Relaxed structures: P4/mmm FePt(001) on F-43m InAs(100)

5 cells of FePt(001) on 2 of InAs(100), with [2-10] along [001]; the film is strained by −0.2% and −0.2% in the plane and +0.2% along its normal. The learned potential PET-MAD placed the film on the substrate, for up to three pairs of terminations. DFT then relaxed up to 6 Å on each side of the interface, with the rest of the substrate held and the rest of the film rigid, and the same atoms of each slab alone.

The interface (16 As, 20 Fe, 16 In and 20 Pt atoms), relaxed in r2SCAN+rVV10:
72
Lattice="4.3047 4.3047 0 -4.3047 4.3047 0 0 0 50.4" pbc="T T F"
In -4.298 4.301 7.125
As 1.816 4.307 7.25
As -1.806 4.308 7.25
In -2.152 2.154 8.85
In 2.153 2.156 8.851
As 0 2.145 10.386
As 0 6.464 10.387
In 0 0 11.896
In 0 4.305 11.896
As -2.152 4.305 13.417
As 2.152 4.305 13.417
In -2.152 2.152 14.939
In 2.152 2.152 14.939
As 0 2.152 16.461
As 0 6.457 16.461
In 0 0 17.983
In 0 4.305 17.983
As -2.152 4.305 19.505
As 2.152 4.305 19.505
In -2.152 2.152 21.027
In 2.152 2.152 21.027
As 0 2.152 22.549
As 0 6.457 22.549
In 0 0 24.071
In 0 4.305 24.071
As 2.093 3.909 25.631
As -2.124 4.516 25.607
In -1.919 2.058 26.434
In -1.745 5.186 28.222
In 1.042 3.81 28.267
As -0.315 1.308 28.673
As 1.188 6.728 28.824
Fe 1.448 2.232 30.399
Fe -1.147 3.133 30.362
Fe 2.319 4.949 30.412
Fe -0.308 5.653 30.423
Fe -3.698 4.101 30.45
Pt 0.587 4.002 32.212
Pt -1.138 7.457 32.166
Pt -0.278 1.435 32.303
Pt -1.991 4.866 32.275
Pt 1.445 6.598 32.294
Fe 1.472 2.31 34.113
Fe -1.122 3.163 34.127
Fe -3.743 4.001 34.121
Fe 2.304 4.835 34.109
Fe -0.279 5.74 34.113
Pt -0.273 1.426 35.979
Pt 0.588 4.008 35.979
Pt -1.995 4.869 35.979
Pt 1.449 6.591 35.979
Pt -1.134 7.452 35.979
Fe 1.449 2.287 37.837
Fe -1.134 3.147 37.837
Fe -3.717 4.008 37.837
Fe 2.31 4.869 37.837
Fe -0.273 5.73 37.837
Pt -0.273 1.426 39.695
Pt 0.588 4.008 39.695
Pt -1.995 4.869 39.695
Pt 1.449 6.591 39.695
Pt -1.134 7.452 39.695
Fe 1.449 2.287 41.553
Fe -1.134 3.147 41.553
Fe -3.717 4.008 41.553
Fe 2.31 4.869 41.553
Fe -0.273 5.73 41.553
Pt -0.273 1.426 43.412
Pt 0.588 4.008 43.412
Pt -1.995 4.869 43.412
Pt 1.449 6.591 43.412
Pt -1.134 7.452 43.412

The strained slab of P4/mmm FePt(001) alone (20 Fe and 20 Pt atoms), relaxed in r2SCAN+rVV10:
40
Lattice="4.3047 4.3047 0 -4.3047 4.3047 0 0 0 26.88" pbc="T T F"
Fe 1.471 2.251 6.964
Fe -1.112 3.112 6.964
Fe -3.695 3.973 6.964
Fe 2.332 4.834 6.964
Fe -0.251 5.695 6.964
Pt -0.251 1.39 8.784
Pt 0.61 3.973 8.784
Pt -1.973 4.834 8.784
Pt 1.471 6.556 8.784
Pt -1.112 7.417 8.784
Fe 1.471 2.251 10.656
Fe -1.112 3.112 10.656
Fe -3.695 3.973 10.656
Fe 2.332 4.834 10.656
Fe -0.251 5.695 10.656
Pt -0.251 1.39 12.511
Pt 0.61 3.973 12.511
Pt -1.973 4.834 12.511
Pt 1.471 6.556 12.511
Pt -1.112 7.417 12.511
Fe 1.471 2.251 14.369
Fe -1.112 3.112 14.369
Fe -3.695 3.973 14.369
Fe 2.332 4.834 14.369
Fe -0.251 5.695 14.369
Pt -0.251 1.39 16.227
Pt 0.61 3.973 16.227
Pt -1.973 4.834 16.227
Pt 1.471 6.556 16.227
Pt -1.112 7.417 16.227
Fe 1.471 2.251 18.085
Fe -1.112 3.112 18.085
Fe -3.695 3.973 18.085
Fe 2.332 4.834 18.085
Fe -0.251 5.695 18.085
Pt -0.251 1.39 19.943
Pt 0.61 3.973 19.943
Pt -1.973 4.834 19.943
Pt 1.471 6.556 19.943
Pt -1.112 7.417 19.943

The interface (16 As, 20 Fe, 16 In and 20 Pt atoms), relaxed in r2SCAN+rVV10:
72
Lattice="4.3047 4.3047 0 -4.3047 4.3047 0 0 0 51.84" pbc="T T F"
As 2.148 4.309 6.675
In 2.151 2.656 8.592
In 2.152 5.948 8.606
As 0.004 2.158 10.046
As -0.005 6.462 10.044
In -4.281 4.311 11.593
In -0.024 4.31 11.593
As -2.152 4.305 13.105
As 2.152 4.305 13.105
In -2.152 2.152 14.627
In 2.152 2.152 14.627
As 0 2.152 16.149
As 0 6.457 16.149
In 0 0 17.671
In 0 4.305 17.671
As -2.152 4.305 19.193
As 2.152 4.305 19.193
In -2.152 2.152 20.715
In 2.152 2.152 20.715
As 0 2.152 22.237
As 0 6.457 22.237
In 0 0 23.759
In 0 4.305 23.759
As -2.152 4.305 25.281
As 2.152 4.305 25.281
In -2.172 2.199 26.805
In -2.129 6.416 26.814
As -0.007 2.127 28.3
As 0.016 6.372 28.364
In 3.772 4.264 29.786
In 0.602 4.17 29.9
As -2.112 4.789 30.687
Fe 2.264 4.773 32.07
Fe 1.37 2.286 32.16
Fe -1.184 3.001 32.151
Fe -0.231 5.729 32.163
Fe -3.743 3.916 32.258
Pt -0.317 1.355 33.965
Pt 0.552 3.937 33.97
Pt 1.421 6.504 34.005
Pt -1.174 7.375 33.98
Pt -2.022 4.8 34.053
Fe 1.396 2.222 35.861
Fe -1.152 3.065 35.868
Fe -3.762 3.93 35.862
Fe 2.282 4.784 35.856
Fe -0.294 5.671 35.873
Pt -0.305 1.353 37.722
Pt 0.556 3.936 37.722
Pt -2.027 4.797 37.722
Pt 1.417 6.519 37.722
Pt -1.166 7.38 37.722
Fe 1.417 2.214 39.58
Fe -1.166 3.075 39.58
Fe -3.749 3.936 39.58
Fe 2.278 4.797 39.58
Fe -0.305 5.658 39.58
Pt -0.305 1.353 41.438
Pt 0.556 3.936 41.438
Pt -2.027 4.797 41.438
Pt 1.417 6.519 41.438
Pt -1.166 7.38 41.438
Fe 1.417 2.214 43.296
Fe -1.166 3.075 43.296
Fe -3.749 3.936 43.296
Fe 2.278 4.797 43.296
Fe -0.305 5.658 43.296
Pt -0.305 1.353 45.154
Pt 0.556 3.936 45.154
Pt -2.027 4.797 45.154
Pt 1.417 6.519 45.154
Pt -1.166 7.38 45.154
